Relaxed structures from a DFT study of interstitial H near the interface of ZrO2/SiO2 on Si(001)

They can include metastable forms and reference structures, such as a clean host or a free molecule. Learned potentials proposed many of the starting structures, and made any amorphous part.

A periodic cell (H5O130Si122Zr33, net moment 1 μB), relaxed in HSE06:
290
Lattice="10.8885 0 0 0 10.8885 0 1.0815 -0.3679 38.1182" pbc="T T T"
O 2.855 2.721 0.173
O 8.319 8.113 0.234
Si 4.031 3.846 0.302
Si 9.462 9.265 0.287
Si 1.595 1.723 0.431
Si 2.006 7.049 0.385
Si 4.104 9.386 0.444
Si 7.198 6.974 0.517
Si 7.507 1.797 0.591
Si 9.172 3.571 0.641
Si 2.825 0.047 1.635
Si 0.246 8.143 1.558
Si 8.479 0.016 1.733
Si 5.671 2.782 1.675
Si 3.022 5.457 1.732
Si 8.297 5.383 1.821
Si 5.631 8.194 1.768
Si 0.1 2.754 1.869
Si 4.271 1.374 2.987
Si 9.785 6.789 3.005
Si 1.526 9.527 3.02
Si 1.559 4.149 3.086
Si 4.337 6.797 3.144
Si 7.036 9.57 3.069
Si 9.779 1.29 3.213
Si 6.916 4.106 3.188
Si 5.633 0.036 4.397
Si 2.93 2.728 4.386
Si 2.91 8.186 4.404
Si 8.411 8.159 4.379
Si 8.344 2.706 4.46
Si 0.202 5.479 4.45
Si 0.252 10.832 4.514
Si 5.632 5.471 4.566
Si 1.6 1.373 5.804
Si 6.973 1.371 5.809
Si 4.229 4.077 5.821
Si 9.719 4.093 5.801
Si 1.541 6.849 5.789
Si 7.055 6.851 5.82
Si 9.727 9.497 5.814
Si 4.275 9.566 5.769
Si 8.361 0 7.131
Si 0.205 2.722 7.149
Si 2.851 5.45 7.13
Si 5.679 8.247 7.129
Si 2.945 0.023 7.178
Si 5.629 2.741 7.17
Si 8.373 5.45 7.193
Si 11.083 8.158 7.183
H 5.401 5.726 7.544
Si 4.404 6.695 8.402
Si 9.735 1.336 8.499
Si 4.317 1.372 8.548
Si 1.547 4.098 8.522
Si 7.009 4.064 8.546
Si 1.593 9.501 8.512
Si 7.038 9.555 8.535
Si 9.744 6.796 8.56
Si 5.699 0.022 9.898
Si 11.077 -0.049 9.85
Si 8.369 2.677 9.878
Si 2.957 2.775 9.863
Si 11.094 5.43 9.913
Si 2.981 8.146 9.863
Si 8.37 8.166 9.902
Si 5.68 5.402 9.951
Si 1.568 1.363 11.097
Si 9.69 4.066 11.228
Si 1.604 6.8 11.231
Si 4.37 9.509 11.214
Si 7.037 1.344 11.319
Si 4.312 4.079 11.326
Si 7.004 6.811 11.272
Si 9.716 9.521 11.29
Si 2.973 0.061 12.419
Si 11.068 2.638 12.463
Si 8.35 5.442 12.614
Si 2.969 5.503 12.643
Si 11.124 8.157 12.596
Si 8.338 -0.057 12.725
Si 5.686 2.706 12.697
Si 5.689 8.171 12.671
Si 1.537 4.024 13.742
Si 1.678 9.589 13.77
Si 4.284 1.286 13.956
Si 9.789 1.31 13.959
Si 9.747 6.801 13.96
Si 7.017 4.105 14.065
Si 4.264 6.905 14.085
Si 7.015 9.465 14.189
Si 2.631 2.501 15.098
Si 10.941 5.162 15.1
Si 0.567 0.169 15.186
Si 8.73 2.95 15.228
Si 3.288 8.761 15.249
Si 5.104 10.381 15.265
Si 5.863 5.753 15.354
Si 8.257 7.832 15.499
O 1.571 1.376 15.624
O 9.842 4.071 15.697
O 7.076 6.751 15.79
H 0.835 5.781 16.191
O 3.047 3.308 16.445
O 8.187 2.185 16.567
O 11.215 10.239 16.589
H 5.373 -0.072 16.666
O 2.505 8.654 16.719
O 5.137 5.403 16.769
O 8.921 8.086 16.988
Si 1.3 9.363 17.566
O 6.492 3.552 17.944
Si 2.591 3.381 17.995
O 10.052 5.928 18.047
Si 7.877 2.725 18.061
O 1.079 3.998 18.129
Si 5.326 4.644 18.174
Si 9.801 7.516 18.239
O 11.239 8.254 18.255
O 9.237 3.491 18.535
O 2.651 1.905 18.621
O 3.837 4.196 18.664
Si 10.513 4.508 18.695
O 1.975 10.265 18.726
O 7.482 1.526 19.044
O 5.938 5.563 19.357
Si 2.058 0.757 19.57
O 9.035 7.768 19.675
O 11.444 1.243 19.96
O 6.644 10.116 20.053
Si 7.531 0.573 20.333
O 10.719 4.74 20.272
O 9.116 0.259 20.543
O 2.933 0.591 20.914
Si 6.373 5.205 20.878
Si 10.39 1.028 21.14
O 7.82 4.561 21.158
Si 9.203 8.007 21.276
Zr 5.975 8.825 21.371
O 5.282 4.171 21.519
O 6.353 6.673 21.578
O 7.062 1.236 21.721
O 10.373 8.96 21.667
O 3.256 5.774 21.766
Zr 9.719 4.476 21.889
O 10.034 2.417 21.96
O 4.136 8.247 21.971
O 9.322 6.601 22.129
O 7.853 8.584 22.077
O 2.854 3.166 22.241
Si 3.895 4.382 22.285
O 1.547 7.693 22.259
O 11.05 0.29 22.425
Si 3.017 7.197 22.477
O 5.383 10.292 22.666
Zr 3.138 1.045 22.831
O 11.281 4.81 23.235
Zr 0.69 9.236 23.215
Zr 7.578 6.649 23.404
O 2.585 9.973 23.372
Zr 6.579 0.876 23.618
O 4.877 1.948 23.677
O 1.604 1.829 23.82
O 3.857 4.604 23.938
O 6.468 5.037 23.942
O 8.853 4.891 24.02
Zr 10.433 1.555 24.055
O 8.413 2.014 24.099
O 3.345 7.219 24.143
O 5.883 7.631 24.142
Zr 4.435 9.219 24.235
Zr 1.851 3.842 24.255
Zr 10.421 6.04 24.829
O 11.459 7.848 24.781
O 8.72 7.458 24.872
O 10.639 10.635 24.85
O 6.231 10.174 24.99
Zr 7.511 3.638 25.143
Zr 5.032 5.947 25.103
O 3.712 0.325 25.196
O 11.002 3.084 25.357
O 6.576 1.702 25.627
O 1.375 5.494 25.557
Zr 4.535 2.207 25.826
O 2.712 3.032 25.995
O 5.59 4.028 26.056
Zr 2.139 7.324 26.138
O 3.708 8.773 26.14
O 6.699 6.287 26.453
O 3.752 6.039 26.636
O 8.603 9.779 26.632
O 9.781 6.017 26.707
Zr 6.809 -0.222 26.87
Zr 8.303 7.596 26.884
Zr 10.521 10.434 26.917
O 1.474 0.795 27.003
O 7.991 3.764 27.042
O 1.285 9.14 27.01
Zr 3.03 10.475 27.037
O 9.936 1.475 27.168
Zr 0.94 2.738 27.261
O 4.715 0.904 27.466
O 6.494 8.847 27.698
Zr 6.504 4.925 28.02
O 9.981 7.957 28.134
O 1.895 6.881 28.19
O 7.266 1.152 28.307
O 10.394 3.939 28.329
Zr 8.893 2.503 28.544
O 2.254 3.771 28.451
O 4.917 3.681 28.598
Zr 3.362 5.479 28.638
O 8.032 6.196 28.674
Zr 9.963 5.889 28.879
O 5.208 6.405 28.986
O 2.799 9.694 29.02
O 10.625 10.349 29.017
Zr 0.836 8.531 29.127
Zr 5.606 1.89 29.351
O 0.889 1.891 29.529
Zr 5.784 8.34 29.543
O 7.302 3.471 29.561
O 5.41 10.506 29.808
O 3.728 1.521 30.036
O 11.048 6.971 30.259
O 9.241 1.864 30.433
Zr 2.342 2.974 30.359
O 2.871 5.114 30.518
O 7.389 8.236 30.55
Zr 3.613 10.372 30.677
Zr 10.886 0.495 30.75
O 9.556 4.642 30.933
O 0.925 9.378 31.042
O 4.443 8.5 31.071
O 5.852 2.502 31.418
Zr 7.923 3.257 31.569
O 1.949 0.88 31.773
O 1.069 3.697 31.852
Si 7.715 8.431 32.118
O 3.527 3.41 32.222
Si 10.591 4.509 32.154
O 7.081 4.945 32.268
Zr 11.167 7.902 32.324
O 2.428 7.228 32.432
O 9.18 7.882 32.376
O 9.88 0.099 32.455
O 7.462 9.974 32.502
Zr 2.529 5.199 32.638
Si 4.834 2.611 32.687
O 7.831 1.727 32.811
O 11.242 5.841 32.778
O 6.53 7.605 32.943
O 3.201 9.859 32.873
Si 8.414 0.262 33.109
O 4.25 1.137 33.059
Si 2.741 0.496 33.16
O 4.753 5.968 33.156
Zr 4.076 7.98 33.155
O 9.799 3.615 33.285
Si 6.397 5.959 33.288
O 5.431 3.311 34.034
O 11.187 8.723 34.13
O 1.923 0.8 34.484
O 2.432 5.235 34.596
O 8.27 0.084 34.731
O 7.205 5.85 34.7
Si 10.003 3.45 34.937
O 3.417 7.636 35.005
O 11.523 2.892 35.293
O 9.265 7.466 35.445
O 3.493 2.53 35.526
O 8.811 2.511 35.452
O 9.64 4.914 35.504
Si 1.964 1.949 35.636
Si 5.117 2.791 35.562
Si 2.446 6.475 35.631
Si 10.753 8.145 35.565
O 6.215 1.578 35.702
Si 8.491 6.064 35.678
Si 7.825 1.254 35.751
O 11.832 7 35.927
O 5.435 3.786 36.816
O 10.8 9.22 36.81
O 1.881 1.246 37.094
O 2.874 5.902 37.09
O 7.859 6.009 37.172
O 8.158 0.798 37.254
H 10.729 3.624 37.427
H 5.835 9.592 37.354
O 4.107 7.884 38.085

A periodic cell (H9O260Si244Zr66, charge +1), relaxed in HSE06:
579
Lattice="10.8885 10.8885 0 -10.8885 10.8885 0 1.0815 -0.3679 38.1182" pbc="T T T"
O -2.557 8.111 0.242
O -8.022 13.61 0.183
O 2.866 13.61 0.183
O -2.552 18.999 0.246
Si -1.417 9.265 0.283
Si -6.845 14.732 0.296
Si 4.04 14.739 0.293
Si -1.411 20.154 0.278
Si 1.606 1.721 0.428
Si 2.013 7.048 0.382
Si -6.764 9.387 0.446
Si 4.113 9.388 0.444
Si 1.603 12.613 0.427
Si 2.027 17.939 0.374
Si -3.677 6.969 0.513
Si -3.673 17.858 0.51
Si -1.696 3.575 0.635
Si -3.373 12.679 0.589
Si 7.519 12.687 0.582
Si -1.702 14.456 0.637
Si 0.27 19.036 1.547
Si 0.253 8.143 1.563
Si -8.048 10.938 1.637
Si 2.835 10.941 1.639
Si 3.033 5.454 1.726
Si -2.401 10.9 1.735
Si 8.497 10.909 1.724
Si -5.207 13.665 1.677
Si 5.686 13.678 1.664
Si 3.034 16.345 1.73
Si -2.569 5.383 1.82
Si -5.243 8.187 1.77
Si 5.646 8.192 1.76
Si -2.57 16.269 1.819
Si 0.114 2.756 1.87
Si 0.11 13.643 1.872
Si -1.094 6.793 3.015
Si -9.346 9.528 3.013
Si 1.531 9.532 3.016
Si 7.048 9.575 3.05
Si -6.606 12.262 2.997
Si 4.277 12.283 2.977
Si -1.067 17.673 2.987
Si 1.57 4.154 3.083
Si -6.541 6.795 3.143
Si 4.348 6.797 3.131
Si -3.847 9.566 3.069
Si 1.568 15.042 3.082
Si -1.095 1.291 3.209
Si -3.957 4.108 3.174
Si -1.099 12.177 3.21
Si -3.956 14.99 3.178
Si -2.431 19.065 4.344
Si -2.529 2.711 4.45
Si -7.969 8.185 4.404
Si -2.478 8.159 4.392
Si 2.915 8.176 4.393
Si -5.254 10.908 4.405
Si 5.652 10.947 4.371
Si -7.951 13.624 4.394
Si 2.936 13.627 4.396
Si 0.219 5.483 4.455
Si 5.641 5.467 4.548
Si -10.616 10.836 4.506
Si 0.258 10.83 4.516
Si -2.535 13.59 4.459
Si 0.222 16.372 4.458
Si -5.241 5.463 4.554
Si 4.261 9.599 5.724
Si -1.151 4.091 5.795
Si 4.268 4.067 5.826
Si -3.829 6.831 5.825
Si 1.561 6.85 5.802
Si -6.597 9.536 5.782
Si -1.152 9.494 5.817
Si -3.901 12.242 5.801
Si -9.271 12.255 5.808
Si 1.606 12.258 5.803
Si 6.99 12.263 5.798
Si -1.15 14.974 5.791
Si 4.256 14.968 5.823
Si -3.755 17.702 5.753
Si 1.576 17.727 5.798
Si -1.13 20.384 5.809
Si 5.895 8.418 6.93
Si 0.206 2.709 7.148
Si 2.848 5.404 7.135
Si -2.525 10.878 7.141
Si 8.394 10.905 7.119
Si -2.496 5.443 7.187
Si -5.225 8.184 7.162
Si 0.196 8.15 7.192
Si -7.933 10.897 7.183
Si 2.951 10.914 7.192
Si -5.249 13.598 7.168
Si 0.216 13.612 7.157
Si 5.641 13.619 7.162
Si -2.483 16.333 7.195
Si 2.914 16.356 7.16
Si 0.218 19.041 7.186
H 5.05 7.38 7.799
Si -1.164 1.361 8.51
Si -3.888 4.079 8.526
Si 1.529 4.074 8.537
Si -6.591 6.804 8.517
Si -9.312 9.522 8.526
Si -3.861 9.539 8.53
Si 1.559 9.527 8.515
Si -1.172 12.245 8.499
Si 4.315 12.274 8.549
Si -3.887 14.955 8.515
Si 1.563 14.999 8.514
Si -1.151 6.799 8.567
Si 7.085 9.595 8.558
Si -6.575 12.252 8.555
Si -1.13 17.689 8.561
Si 4.061 6.57 8.751
Si 2.948 2.759 9.876
Si -5.241 5.44 9.891
Si 0.194 5.43 9.922
Si -7.934 8.173 9.888
Si -2.527 8.169 9.912
Si 2.896 8.206 9.945
Si 8.376 8.155 9.91
Si -5.194 10.9 9.903
Si 0.165 10.865 9.861
Si 5.684 10.918 9.901
Si 11.057 10.854 9.858
Si -2.538 13.589 9.887
Si 8.344 13.589 9.885
Si 2.95 13.671 9.869
Si 0.214 16.321 9.917
Si 5.667 5.368 9.96
Si 1.554 1.36 11.116
Si 1.56 12.263 11.104
Si -1.213 4.072 11.239
Si -6.533 9.523 11.234
Si 4.366 9.528 11.244
Si -1.202 14.967 11.229
Si 1.587 17.702 11.249
Si 4.298 4.054 11.349
Si -3.904 6.807 11.255
Si 1.554 6.799 11.283
Si 6.984 6.813 11.264
Si -1.187 9.53 11.296
Si 9.704 9.528 11.3
Si -3.864 12.237 11.321
Si 7.025 12.242 11.324
Si 4.316 14.989 11.303
Si -7.921 10.959 12.442
Si 2.964 10.97 12.436
Si 0.168 2.642 12.472
Si 0.171 13.534 12.47
Si -2.56 5.453 12.615
Si 0.2 8.169 12.63
Si -2.551 16.34 12.612
Si 2.964 16.398 12.64
Si 0.219 19.05 12.612
Si 2.959 5.504 12.658
Si -5.209 8.169 12.672
Si 5.68 8.17 12.682
Si -2.561 10.841 12.733
Si 8.327 10.84 12.732
Si -5.209 13.586 12.721
Si 5.672 13.614 12.695
Si 1.529 14.926 13.741
Si 1.522 4.029 13.752
Si -9.224 9.593 13.78
Si 1.667 9.597 13.776
Si -1.171 6.806 13.976
Si -6.618 12.181 13.982
Si -1.108 12.203 13.963
Si 4.274 12.198 13.965
Si 9.779 12.2 13.967
Si -1.161 17.698 13.966
Si -6.64 6.911 14.088
Si 4.248 6.912 14.097
Si -3.879 15.002 14.069
Si 7.005 15.003 14.07
Si -3.887 9.467 14.189
Si 7.006 9.472 14.193
Si 2.615 2.509 15.116
Si 0.036 5.17 15.109
Si 2.616 13.406 15.109
Si 0.043 16.061 15.102
Si 0.556 0.172 15.2
Si -2.174 2.954 15.234
Si 0.558 11.066 15.196
Si -2.166 13.845 15.233
Si -7.616 8.763 15.259
Si 3.275 8.774 15.257
Si -5.794 10.382 15.276
Si 5.095 10.398 15.264
Si -5.043 5.759 15.365
Si 5.852 5.757 15.365
Si -2.652 7.838 15.516
Si 8.245 7.838 15.512
O 1.552 1.385 15.633
O 1.558 12.278 15.627
O -1.058 4.073 15.697
O -1.05 14.964 15.694
O -3.835 6.76 15.803
O 7.062 6.759 15.796
H 0.822 5.794 16.194
H 0.826 16.687 16.187
O 3.033 3.321 16.455
O 3.034 14.212 16.451
O 0.319 10.244 16.592
O -2.718 13.083 16.565
O 8.168 13.079 16.567
O 0.316 21.127 16.596
O 2.494 8.658 16.72
H -5.511 10.808 16.675
H 5.377 10.826 16.663
O 2.491 19.538 16.723
O 5.126 5.401 16.774
O 5.119 16.289 16.774
O -1.982 8.095 16.997
O -1.977 18.982 16.994
Si 1.29 9.367 17.575
Si 1.29 20.252 17.577
O -4.415 14.436 17.948
O 6.475 14.44 17.945
Si 2.576 3.389 18.008
O -0.851 5.931 18.042
Si 2.577 14.276 18.004
O -0.849 16.82 18.041
O 1.064 4.004 18.128
Si -3.025 13.615 18.065
Si 7.862 13.615 18.066
O 1.064 14.892 18.126
Si 5.314 4.645 18.184
Si -1.1 7.518 18.248
Si 5.312 15.535 18.183
Si -1.099 18.406 18.249
O 0.339 8.255 18.254
O 0.339 19.144 18.262
O -1.666 3.496 18.53
O -1.666 14.386 18.529
O -8.247 12.798 18.623
O 2.64 12.795 18.615
O 3.823 4.207 18.672
Si -0.391 4.513 18.7
O -8.916 10.27 18.725
O 1.969 10.269 18.727
O 3.823 15.091 18.673
Si -0.39 15.402 18.699
O -3.412 12.41 19.039
O 7.471 12.412 19.042
O -4.956 5.568 19.359
O 5.935 5.567 19.359
Si -8.835 11.649 19.577
Si 2.053 11.65 19.575
O -1.864 7.769 19.679
O -1.867 18.655 19.678
O 0.549 1.243 19.96
O 0.549 12.134 19.96
O -4.248 10.114 20.051
O 6.638 10.114 20.051
O -0.182 4.748 20.272
Si -3.362 11.459 20.333
Si 7.524 11.46 20.334
O -0.181 15.636 20.271
O -1.776 11.147 20.536
O 9.111 11.149 20.534
Si -4.519 5.208 20.88
O -7.958 11.481 20.916
O 2.932 11.484 20.913
Si -4.518 16.096 20.881
Si -0.507 1.029 21.14
Si -0.505 11.918 21.141
O -3.072 4.562 21.154
O -3.072 15.45 21.155
Si -1.691 8.01 21.282
Si -1.692 18.898 21.28
Zr -4.917 8.827 21.376
Zr 5.971 8.827 21.377
O -5.609 15.062 21.519
O 5.279 15.062 21.519
O -4.536 6.677 21.579
O 6.353 6.677 21.579
O -0.515 8.961 21.661
O -3.829 12.124 21.72
O 7.059 12.123 21.721
O -0.515 19.848 21.658
O 3.252 5.774 21.767
O 3.253 16.663 21.766
Zr -1.177 4.476 21.895
Zr -1.176 15.365 21.895
O -0.861 2.419 21.957
O -6.757 8.248 21.97
O 4.131 8.248 21.968
O -0.861 13.308 21.958
O -1.572 6.603 22.132
O -3.038 8.59 22.082
O 7.85 8.59 22.082
O -1.572 17.492 22.132
O 2.854 3.166 22.242
O 2.854 14.055 22.241
Si 3.893 4.383 22.286
O 1.544 7.693 22.26
Si 3.893 15.272 22.285
O 1.544 18.582 22.259
O 0.149 0.289 22.426
O 0.153 11.178 22.426
Si 3.014 7.198 22.478
Si 3.014 18.086 22.477
O -5.513 10.297 22.667
O 5.374 10.297 22.668
Zr -7.75 11.933 22.836
Zr 3.139 11.934 22.834
O 0.389 4.81 23.235
Zr 0.687 9.237 23.214
O 0.39 15.699 23.235
Zr 0.686 20.125 23.213
Zr -3.314 6.653 23.409
O -8.309 9.974 23.371
O 2.581 9.974 23.371
Zr -3.313 17.542 23.409
Zr -4.311 11.765 23.619
Zr 6.577 11.765 23.62
O -6.012 12.84 23.679
O 4.875 12.84 23.679
O 1.6 1.828 23.817
O 1.601 12.717 23.818
O 3.855 4.606 23.939
O -4.423 5.039 23.942
O 3.855 15.495 23.938
O -4.423 15.928 23.942
O -2.038 4.892 24.02
O -2.038 15.781 24.02
Zr -0.459 1.555 24.055
O 3.343 7.221 24.143
O -5.009 7.634 24.142
O 5.88 7.634 24.142
Zr -0.458 12.444 24.055
O -2.478 12.904 24.098
O 8.41 12.905 24.099
O 3.343 18.109 24.143
Zr -6.457 9.22 24.236
Zr 4.431 9.221 24.238
Zr 1.849 3.841 24.254
Zr 1.849 14.73 24.254
Zr -0.468 6.041 24.83
O 0.569 7.848 24.781
Zr -0.468 16.929 24.83
O 0.569 18.736 24.78
O -2.169 7.46 24.874
O -0.25 10.636 24.851
O 10.637 10.636 24.851
O -2.169 18.349 24.875
O -4.659 10.175 24.989
O 6.23 10.175 24.99
Zr 5.03 5.949 25.103
Zr -3.38 14.527 25.144
Zr 7.508 14.528 25.144
Zr 5.03 16.837 25.103
O -7.178 11.215 25.192
O 3.711 11.214 25.194
O 0.112 3.084 25.357
O 0.112 13.973 25.356
O 1.374 5.495 25.556
O -4.313 12.591 25.628
O 6.574 12.591 25.629
O 1.374 16.383 25.556
Zr -6.354 13.097 25.826
Zr 4.534 13.097 25.827
O 2.711 3.032 25.994
O 2.711 13.921 25.994
Zr 2.136 7.324 26.138
O -7.182 8.774 26.14
O 3.706 8.773 26.142
O -5.3 14.918 26.057
O 5.588 14.918 26.057
Zr 2.136 18.213 26.137
O -4.19 6.286 26.453
O 6.698 6.287 26.453
O 3.751 6.04 26.638
O -2.286 9.78 26.632
O 8.602 9.78 26.632
O 3.751 16.929 26.637
O -1.108 6.016 26.708
O -1.108 16.905 26.708
Zr -2.587 7.597 26.886
Zr 8.301 7.597 26.886
Zr -0.368 10.435 26.917
Zr 10.52 10.435 26.916
Zr -4.08 10.666 26.869
Zr 6.808 10.666 26.87
O 1.473 0.796 27.004
O -2.899 3.763 27.042
O 1.284 9.14 27.011
Zr -7.86 10.477 27.035
Zr 3.029 10.476 27.037
O 1.474 11.684 27.005
O -2.899 14.651 27.042
O 1.283 20.029 27.01
O -0.953 1.476 27.168
O -0.953 12.364 27.168
Zr 0.94 2.739 27.26
Zr 0.939 13.627 27.26
O -6.175 11.792 27.465
O 4.713 11.792 27.466
O -4.392 8.845 27.698
O 6.496 8.845 27.699
Zr -4.385 4.926 28.02
Zr -4.385 15.814 28.02
O -0.908 7.956 28.136
O -0.908 18.845 28.135
O 1.891 6.879 28.19
O 1.892 17.768 28.189
O -0.496 3.939 28.33
O -3.623 12.04 28.306
O 7.265 12.04 28.307
O -0.496 14.827 28.33
O 2.254 3.771 28.453
Zr -1.997 13.391 28.543
Zr 8.892 13.391 28.542
O 2.254 14.659 28.452
Zr 3.36 5.48 28.637
O -5.972 14.568 28.599
O 4.917 14.568 28.599
Zr 3.36 16.368 28.636
O -2.857 6.195 28.675
O -2.857 17.083 28.675
Zr -0.925 5.889 28.878
Zr -0.925 16.777 28.877
O -5.681 6.405 28.986
O 5.207 6.404 28.986
O -8.09 9.692 29.017
O 2.799 9.691 29.019
O -0.264 10.348 29.018
O 10.625 10.348 29.018
Zr 0.836 8.531 29.127
Zr 0.836 19.42 29.125
Zr -5.282 12.778 29.349
Zr 5.606 12.778 29.349
O 0.89 1.891 29.532
Zr -5.101 8.338 29.542
Zr 5.787 8.338 29.543
O 0.89 12.779 29.532
O -3.586 14.358 29.562
O 7.302 14.359 29.561
O -5.48 10.501 29.805
O 5.409 10.5 29.806
O -7.158 12.407 30.039
O 3.73 12.407 30.039
O 0.158 6.972 30.263
O 0.159 17.861 30.262
Zr 2.345 2.973 30.358
O -1.648 12.751 30.435
O 9.241 12.751 30.434
Zr 2.345 13.861 30.358
O 2.872 5.115 30.52
O 2.871 16.003 30.519
O -3.497 8.236 30.552
O 7.392 8.235 30.552
Zr -7.276 10.369 30.674
Zr 3.613 10.369 30.675
Zr -0.002 11.383 30.75
Zr 10.887 11.383 30.749
O -1.331 4.638 30.939
O -1.331 15.526 30.938
O 0.929 9.377 31.042
O 0.93 20.266 31.041
O -6.444 8.496 31.071
O 4.446 8.496 31.073
O -5.032 13.385 31.419
O 5.857 13.385 31.418
Zr -2.964 14.142 31.567
Zr 7.925 14.142 31.567
O 1.952 0.879 31.777
O 1.952 11.767 31.777
O 1.074 3.696 31.855
O 1.074 14.584 31.855
Si -3.171 8.432 32.12
Si 7.718 8.432 32.119
O 3.533 3.41 32.223
Si -0.293 4.507 32.156
O 3.532 14.298 32.221
Si -0.294 15.394 32.156
O -3.802 4.943 32.272
Zr 0.28 7.899 32.319
O -3.803 15.831 32.272
Zr 0.281 18.787 32.316
O 2.431 7.227 32.435
O -1.707 7.884 32.383
O 2.431 18.115 32.432
O -1.706 18.773 32.382
O -3.426 9.974 32.507
O 7.463 9.975 32.505
O -1.005 10.986 32.457
O 9.884 10.986 32.456
Zr 2.532 5.198 32.636
Zr 2.532 16.087 32.634
Si -6.05 13.497 32.687
Si 4.838 13.497 32.685
O 0.357 5.839 32.78
O -3.052 12.618 32.82
O 7.836 12.618 32.819
O 0.357 16.727 32.779
O -4.355 7.604 32.946
O 6.534 7.604 32.947
O -7.681 9.858 32.874
O 3.207 9.858 32.876
Zr -6.807 7.979 33.148
Si -2.47 11.15 33.11
Si 8.418 11.15 33.108
O -6.635 12.027 33.069
O 4.253 12.027 33.068
O 4.758 5.967 33.16
Zr 4.081 7.979 33.151
Si -8.143 11.383 33.16
Si 2.745 11.382 33.16
O 4.758 16.855 33.159
O -1.079 3.611 33.291
Si -4.487 5.958 33.289
Si 6.402 5.958 33.288
O -1.08 14.499 33.291
O -5.452 14.198 34.035
O 5.436 14.199 34.033
O 0.307 8.719 34.131
O 0.31 19.606 34.128
O 1.93 0.797 34.489
O 1.929 11.685 34.488
O 2.436 5.232 34.599
O 2.435 16.12 34.597
O -3.677 5.849 34.702
O -2.611 10.97 34.735
O 8.276 10.971 34.733
O -3.677 16.737 34.702
Si -0.877 3.448 34.939
Si -0.878 14.335 34.939
O 3.425 7.637 35.01
O 3.424 18.526 35.006
O 0.641 2.889 35.305
O 0.641 13.778 35.305
O 3.501 2.529 35.538
O -1.24 4.912 35.511
O -1.616 7.465 35.455
O -2.068 13.399 35.465
O 3.5 13.417 35.536
O 8.821 13.4 35.463
O -1.24 15.8 35.51
O -1.615 18.353 35.452
Si 1.972 1.947 35.636
Si 2.452 6.475 35.627
Si -0.126 8.142 35.563
Si 1.971 12.836 35.635
Si -5.764 13.678 35.559
Si 5.123 13.68 35.557
Si 2.453 17.363 35.624
Si -0.124 19.029 35.559
Si -2.39 6.061 35.676
Si 7.833 12.143 35.748
O -4.666 12.467 35.709
O 6.222 12.47 35.71
Si -2.389 16.95 35.673
Si -3.056 12.141 35.75
O 0.951 7.001 35.938
O 0.953 17.888 35.938
O -0.08 9.22 36.812
O -5.444 14.674 36.817
O 5.439 14.678 36.813
O -0.081 20.109 36.807
O 1.891 1.242 37.098
O 2.882 5.904 37.091
O 1.89 12.132 37.097
O 2.89 16.792 37.086
O -3.019 6.003 37.175
O -3.017 16.894 37.173
O -2.728 11.682 37.258
O 8.163 11.682 37.254
H -0.128 3.641 37.43
H -5.029 9.599 37.362
H 5.842 9.595 37.355
H -0.138 14.522 37.431
O -6.76 7.887 38.085
O 4.111 7.889 38.098
